Relaxed structures from a DFT study of the reaction O-AlMe(OiPr)* → O-AlHMe* + Me2C=O (β-hydride elimination; following O-H* + AlMe2(OiPr) → O-AlMe(OiPr)* + CH4; the grafted Al is bonded to one O and one OH of the surface) on hydroxylated α-Al2O3(0001), with 15.3 bridging OH per nm²

They can include metastable forms and reference structures, such as a clean host or a free molecule. Learned potentials proposed many of the starting structures, and made any amorphous part.

A slab (Al50CH24O84), relaxed in r2SCAN+rVV10 with the first 35 atoms held:
159
Lattice="12.5758 0 0 -6.2879 10.891 0 0 0 25" pbc="T T F"
Al 0.001 0 6
Al 8.085 1.556 6
Al 3.594 3.112 6
Al -0.897 4.668 6
Al 7.187 6.224 6
Al 2.696 7.78 6
Al -1.796 9.335 6
O 11.002 0.59 6.137
O 1.299 1.069 6.137
O 3.871 1.453 6.137
O 6.511 2.146 6.137
O 9.383 2.625 6.137
O -0.621 3.009 6.137
O 2.019 3.702 6.137
O 4.892 4.181 6.137
O 7.464 4.565 6.137
O -2.472 5.258 6.137
O 0.401 5.737 6.137
O 2.972 6.121 6.137
O 5.612 6.814 6.137
O -4.091 7.293 6.137
O -1.519 7.677 6.137
O 1.121 8.369 6.137
O 3.994 8.848 6.137
O 6.565 9.233 6.137
O -3.37 9.925 6.137
O -0.498 10.404 6.137
O 2.074 10.788 6.137
Al 5.39 1.038 7.002
Al 0.899 2.594 7.002
Al 8.984 4.149 7.002
Al 4.492 5.705 7.002
Al 0.001 7.261 7.002
Al -4.49 8.817 7.002
Al 3.594 10.373 7.002
Al 2.695 0.518 7.28
Al 10.78 2.075 7.281
Al 6.29 3.631 7.282
Al 1.796 5.187 7.279
Al -2.694 6.743 7.281
Al 5.391 8.298 7.282
Al 0.899 9.856 7.281
O 4.278 0.067 8.282
O 6.791 0.561 8.28
O 9.6 0.934 8.279
O -0.215 1.616 8.28
O 2.299 2.11 8.272
O 5.108 2.489 8.278
O 7.869 3.179 8.282
O 10.383 3.67 8.278
O 0.613 4.042 8.274
O 3.374 4.734 8.284
O 5.889 5.227 8.279
O 8.7 5.601 8.28
O -1.117 6.293 8.275
O 1.4 6.788 8.276
O 4.204 7.155 8.283
O 6.97 7.843 8.281
O -3.092 8.339 8.278
O -0.283 8.715 8.282
O 2.477 9.403 8.284
O 4.992 9.893 8.28
O -4.773 10.265 8.277
Al 3.597 3.103 9.145
Al 8.09 1.559 9.153
Al -0.902 4.669 9.151
Al 7.189 6.221 9.152
Al 2.692 7.784 9.152
Al -1.799 9.337 9.153
Al -6.283 10.883 9.154
Al 5.392 1.039 9.616
Al 0.89 2.575 9.601
Al 8.986 4.155 9.619
Al 4.488 5.708 9.61
Al -0.012 7.273 9.606
Al -4.488 8.815 9.615
Al 3.597 10.378 9.613
O 2.203 3.571 10.441
O 0.215 5.639 10.428
O 8.367 0.129 10.462
O 11.191 0.479 10.471
O 1.12 0.956 10.463
O 3.874 1.678 10.467
O 6.695 2.038 10.473
O 9.202 2.525 10.471
O -0.611 3.229 10.463
O 4.698 4.079 10.467
O 7.459 4.79 10.465
O -2.278 5.143 10.472
O 2.95 6.349 10.474
O 5.792 6.704 10.465
O 8.3 7.185 10.471
O -1.524 7.904 10.465
O 1.301 8.256 10.487
O 3.811 8.74 10.465
O 6.568 9.454 10.463
O -3.179 9.814 10.466
O -0.675 10.299 10.471
Al 1.765 5.143 11.286
Al 2.707 0.515 11.394
Al 10.79 2.076 11.399
Al 6.285 3.633 11.396
Al -2.695 6.73 11.405
Al 5.4 8.302 11.392
Al 0.915 9.871 11.386
Al -0.012 0.023 11.726
Al 8.07 1.59 11.726
Al 3.565 3.145 11.72
Al -0.872 4.662 11.736
Al 7.156 6.244 11.721
Al 2.701 7.807 11.731
Al -1.802 9.34 11.721
O -1.313 6.211 12.542
O 6.944 0.452 12.611
O 9.607 1.105 12.574
O -0.406 1.544 12.627
O 2.441 2.015 12.597
O 5.095 2.678 12.58
O 7.656 3.105 12.63
O -2.014 3.544 12.622
O 0.659 4.359 12.623
O 3.127 4.718 12.564
O 6.019 5.12 12.6
H 3.88 5.334 12.612
O 8.68 5.766 12.585
O 4.221 7.314 12.564
O 6.764 7.767 12.626
O -2.947 8.228 12.608
H 7.517 8.382 12.645
O -0.247 8.874 12.591
O 2.289 9.337 12.612
O 5.142 9.782 12.602
H 3.04 9.953 12.644
O -4.759 10.436 12.568
O -2.207 10.865 12.628
H 4.826 0.597 12.658
H 0.346 2.16 12.671
H 8.398 3.732 12.667
O 1.536 6.752 12.739
H 0.678 7.235 12.68
H 7.339 0.181 13.443
H -1.606 3.273 13.45
H 5.499 9.506 13.448
H 9.772 1.373 13.478
H 2.781 1.77 13.461
H 5.262 2.92 13.491
H 6.374 4.858 13.452
H 8.803 6.036 13.495
H -1.124 6.242 13.496
H 4.363 7.514 13.489
H -2.618 8.02 13.484
H -0.131 9.21 13.481
H -4.591 10.671 13.48
Al 1.26 5.34 13.976
H -0.098 5.943 14.723
H 2.873 3.852 15.312
H 3.45 5.503 15.305
C 2.543 4.894 15.397
H 2.153 5.037 16.408

A slab (Al50CH24O84), relaxed in r2SCAN+rVV10 with the first 35 atoms held:
159
Lattice="12.5758 0 0 -6.2879 10.891 0 0 0 25" pbc="T T F"
Al 0.001 0 6
Al 8.085 1.556 6
Al 3.594 3.112 6
Al -0.897 4.668 6
Al 7.187 6.224 6
Al 2.696 7.78 6
Al -1.796 9.335 6
O 11.002 0.59 6.137
O 1.299 1.069 6.137
O 3.871 1.453 6.137
O 6.511 2.146 6.137
O 9.383 2.625 6.137
O -0.621 3.009 6.137
O 2.019 3.702 6.137
O 4.892 4.181 6.137
O 7.464 4.565 6.137
O -2.472 5.258 6.137
O 0.401 5.737 6.137
O 2.972 6.121 6.137
O 5.612 6.814 6.137
O -4.091 7.293 6.137
O -1.519 7.677 6.137
O 1.121 8.369 6.137
O 3.994 8.848 6.137
O 6.565 9.233 6.137
O -3.37 9.925 6.137
O -0.498 10.404 6.137
O 2.074 10.788 6.137
Al 5.39 1.038 7.002
Al 0.899 2.594 7.002
Al 8.984 4.149 7.002
Al 4.492 5.705 7.002
Al 0.001 7.261 7.002
Al -4.49 8.817 7.002
Al 3.594 10.373 7.002
Al 2.695 0.518 7.28
Al 10.78 2.075 7.281
Al 6.29 3.631 7.281
Al 1.796 5.187 7.279
Al -2.694 6.743 7.281
Al 5.391 8.298 7.282
Al 0.899 9.856 7.281
O 4.278 0.067 8.282
O 6.791 0.561 8.28
O 9.6 0.934 8.279
O -0.215 1.616 8.28
O 2.299 2.11 8.271
O 5.109 2.489 8.278
O 7.869 3.179 8.282
O 10.383 3.67 8.277
O 0.613 4.042 8.274
O 3.375 4.734 8.284
O 5.889 5.227 8.278
O 8.7 5.601 8.28
O -1.117 6.293 8.275
O 1.4 6.788 8.276
O 4.204 7.155 8.284
O 6.971 7.843 8.281
O -3.092 8.339 8.278
O -0.283 8.715 8.282
O 2.477 9.403 8.285
O 4.992 9.893 8.28
O -4.773 10.266 8.277
Al 3.597 3.103 9.144
Al 8.09 1.559 9.153
Al -0.902 4.669 9.15
Al 7.189 6.222 9.152
Al 2.692 7.783 9.153
Al -1.799 9.337 9.153
Al -6.283 10.882 9.154
Al 5.393 1.039 9.616
Al 0.89 2.575 9.6
Al 8.986 4.155 9.619
Al 4.489 5.708 9.61
Al -0.012 7.274 9.606
Al -4.487 8.815 9.615
Al 3.597 10.377 9.614
O 2.203 3.57 10.44
O 0.215 5.639 10.427
O 8.367 0.129 10.462
O 11.191 0.479 10.47
O 1.121 0.957 10.463
O 3.875 1.678 10.466
O 6.695 2.039 10.473
O 9.202 2.525 10.47
O -0.612 3.229 10.462
O 4.699 4.08 10.466
O 7.46 4.79 10.465
O -2.278 5.144 10.472
O 2.949 6.348 10.473
O 5.793 6.705 10.465
O 8.301 7.186 10.471
O -1.524 7.904 10.465
O 1.301 8.255 10.488
O 3.811 8.739 10.466
O 6.569 9.455 10.464
O -3.18 9.814 10.467
O -0.674 10.299 10.471
Al 1.766 5.142 11.284
Al 2.707 0.516 11.394
Al 10.789 2.076 11.398
Al 6.286 3.634 11.396
Al -2.694 6.73 11.405
Al 5.4 8.302 11.393
Al 0.915 9.871 11.387
Al -0.011 0.024 11.726
Al 8.071 1.59 11.726
Al 3.566 3.145 11.719
Al -0.872 4.662 11.735
Al 7.157 6.245 11.721
Al 2.7 7.806 11.732
Al -1.802 9.341 11.721
O -1.31 6.212 12.542
O 6.944 0.453 12.61
O 9.608 1.105 12.574
O -0.406 1.545 12.626
O 2.443 2.015 12.598
O 5.094 2.682 12.581
O 7.657 3.105 12.63
O -2.014 3.545 12.622
O 0.66 4.356 12.619
O 3.128 4.718 12.561
O 6.021 5.12 12.601
H 3.88 5.335 12.609
O 8.681 5.768 12.587
O 4.221 7.313 12.563
O 6.764 7.768 12.626
O -2.946 8.229 12.609
H 7.516 8.383 12.647
O -0.248 8.876 12.591
O 2.289 9.336 12.613
O 5.142 9.782 12.601
H 3.04 9.953 12.645
O -4.759 10.44 12.571
O -2.207 10.866 12.627
H 4.828 0.597 12.657
H 0.345 2.162 12.67
H 8.4 3.732 12.667
O 1.537 6.749 12.742
H 0.678 7.229 12.683
H 7.336 0.184 13.444
H -1.606 3.274 13.449
H 6.382 4.854 13.45
H 5.499 9.506 13.449
H 9.772 1.375 13.477
H 2.79 1.768 13.458
H 5.258 2.927 13.492
H 8.799 6.045 13.495
H -1.13 6.237 13.497
H 4.366 7.509 13.489
H -2.616 8.023 13.485
H -0.132 9.211 13.482
H -4.597 10.689 13.481
Al 1.264 5.33 13.976
H -0.091 5.931 14.727
H 2.829 3.796 15.305
H 3.478 5.419 15.284
C 2.546 4.852 15.388
H 2.171 5.014 16.402

A slab (Al50CH24O84), relaxed in r2SCAN+rVV10 with the first 35 atoms held:
159
Lattice="12.5758 0 0 -6.2879 10.891 0 0 0 25" pbc="T T F"
Al 0.001 0 6
Al 8.085 1.556 6
Al 3.594 3.112 6
Al -0.897 4.668 6
Al 7.187 6.224 6
Al 2.696 7.78 6
Al -1.796 9.335 6
O 11.002 0.59 6.137
O 1.299 1.069 6.137
O 3.871 1.453 6.137
O 6.511 2.146 6.137
O 9.383 2.625 6.137
O -0.621 3.009 6.137
O 2.019 3.702 6.137
O 4.892 4.181 6.137
O 7.464 4.565 6.137
O -2.472 5.258 6.137
O 0.401 5.737 6.137
O 2.972 6.121 6.137
O 5.612 6.814 6.137
O -4.091 7.293 6.137
O -1.519 7.677 6.137
O 1.121 8.369 6.137
O 3.994 8.848 6.137
O 6.565 9.233 6.137
O -3.37 9.925 6.137
O -0.498 10.404 6.137
O 2.074 10.788 6.137
Al 5.39 1.038 7.002
Al 0.899 2.594 7.002
Al 8.984 4.149 7.002
Al 4.492 5.705 7.002
Al 0.001 7.261 7.002
Al -4.49 8.817 7.002
Al 3.594 10.373 7.002
Al 2.695 0.518 7.281
Al 10.781 2.074 7.282
Al 6.29 3.631 7.281
Al 1.796 5.187 7.279
Al -2.694 6.743 7.28
Al 5.391 8.299 7.282
Al 0.899 9.856 7.28
O 4.275 0.068 8.279
O 6.789 0.561 8.278
O 9.599 0.934 8.278
O -0.214 1.62 8.279
O 2.297 2.116 8.277
O 5.108 2.493 8.281
O 7.869 3.178 8.283
O 10.38 3.67 8.28
O 0.613 4.046 8.28
O 3.382 4.733 8.277
O 5.891 5.224 8.284
O 8.7 5.599 8.282
O -1.121 6.29 8.276
O 1.399 6.781 8.278
O 4.208 7.155 8.279
O 6.972 7.842 8.281
O -3.092 8.337 8.279
O -0.288 8.713 8.277
O 2.481 9.402 8.277
O 4.994 9.893 8.278
O -4.773 10.265 8.277
Al 3.595 3.111 9.141
Al 2.695 7.781 9.15
Al 8.089 1.555 9.153
Al -0.907 4.667 9.152
Al 7.191 6.222 9.151
Al -1.801 9.339 9.152
Al -6.282 10.888 9.153
Al 5.391 1.039 9.615
Al 0.902 2.586 9.613
Al 8.982 4.149 9.619
Al 4.493 5.706 9.61
Al -0.01 7.277 9.602
Al -4.49 8.815 9.616
Al 3.596 10.37 9.611
O 0.18 5.638 10.441
O 1.309 8.267 10.446
O 8.366 0.126 10.459
O 11.188 0.473 10.466
O 1.116 0.952 10.457
O 3.866 1.676 10.456
O 6.697 2.038 10.472
O 9.201 2.521 10.471
O -0.617 3.224 10.461
O 2.215 3.616 10.453
O 4.698 4.085 10.492
O 7.465 4.788 10.476
O -2.291 5.133 10.49
O 2.975 6.328 10.464
O 5.798 6.7 10.466
O 8.305 7.184 10.472
O -1.519 7.89 10.473
O 3.811 8.734 10.463
O 6.566 9.449 10.467
O -3.18 9.806 10.468
O -0.677 10.296 10.459
Al 1.737 5.207 11.312
Al 2.703 0.503 11.412
Al 10.783 2.065 11.388
Al 6.295 3.63 11.407
Al -2.688 6.728 11.396
Al 5.391 8.292 11.395
Al 0.913 9.859 11.382
Al 12.561 0.014 11.723
Al 8.069 1.579 11.726
Al 3.586 3.11 11.698
Al -0.858 4.642 11.741
Al 7.158 6.24 11.715
Al 2.68 7.794 11.724
Al -1.793 9.343 11.72
O 2.438 2.006 12.527
O 6.946 0.447 12.608
O 9.61 1.102 12.569
O -0.413 1.54 12.617
H 0.331 2.166 12.623
O 5.113 2.66 12.562
O 7.666 3.097 12.637
O -2.004 3.543 12.646
O 0.666 4.281 12.615
O 6.03 5.114 12.615
O 8.68 5.799 12.636
O -1.291 6.188 12.62
O 1.575 6.646 12.559
O 4.212 7.296 12.566
O 6.765 7.763 12.627
O -2.924 8.217 12.618
H 7.501 8.398 12.644
O -0.244 8.879 12.568
O 2.284 9.322 12.612
O 5.136 9.774 12.604
H 3.041 9.932 12.642
O -4.769 10.431 12.581
O -2.214 10.852 12.621
H 4.802 0.6 12.677
H 8.416 3.711 12.692
O 3.154 4.636 12.734
H 0.665 6.963 12.68
H 3.872 5.303 12.781
H 7.336 0.165 13.439
H -1.563 3.206 13.432
H 6.416 4.833 13.448
H 9.773 1.355 13.477
H 2.412 2.044 13.496
H 5.262 2.821 13.493
H -1.647 5.935 13.474
H 8.658 6.269 13.472
H 4.326 7.552 13.482
H -2.525 8.033 13.47
H -0.094 9.17 13.468
H 5.498 9.505 13.451
H -4.582 10.704 13.479
Al 1.727 4.524 14.001
H 2.041 3.097 14.747
H 0.578 6.478 15.227
C 1.49 5.893 15.391
H 2.308 6.622 15.367
H 1.447 5.48 16.403

A molecule (C3H6O), relaxed in r2SCAN+rVV10:
10
C3H6O
C -0.768 -0.948 -0.416
C 0.175 0.217 -0.581
C 0.687 0.845 0.691
O 0.502 0.625 -1.672
H -1.047 -1.348 -1.388
H -1.664 -0.628 0.122
H -0.304 -1.73 0.19
H 1.334 1.688 0.463
H -0.15 1.174 1.313
H 1.236 0.104 1.278
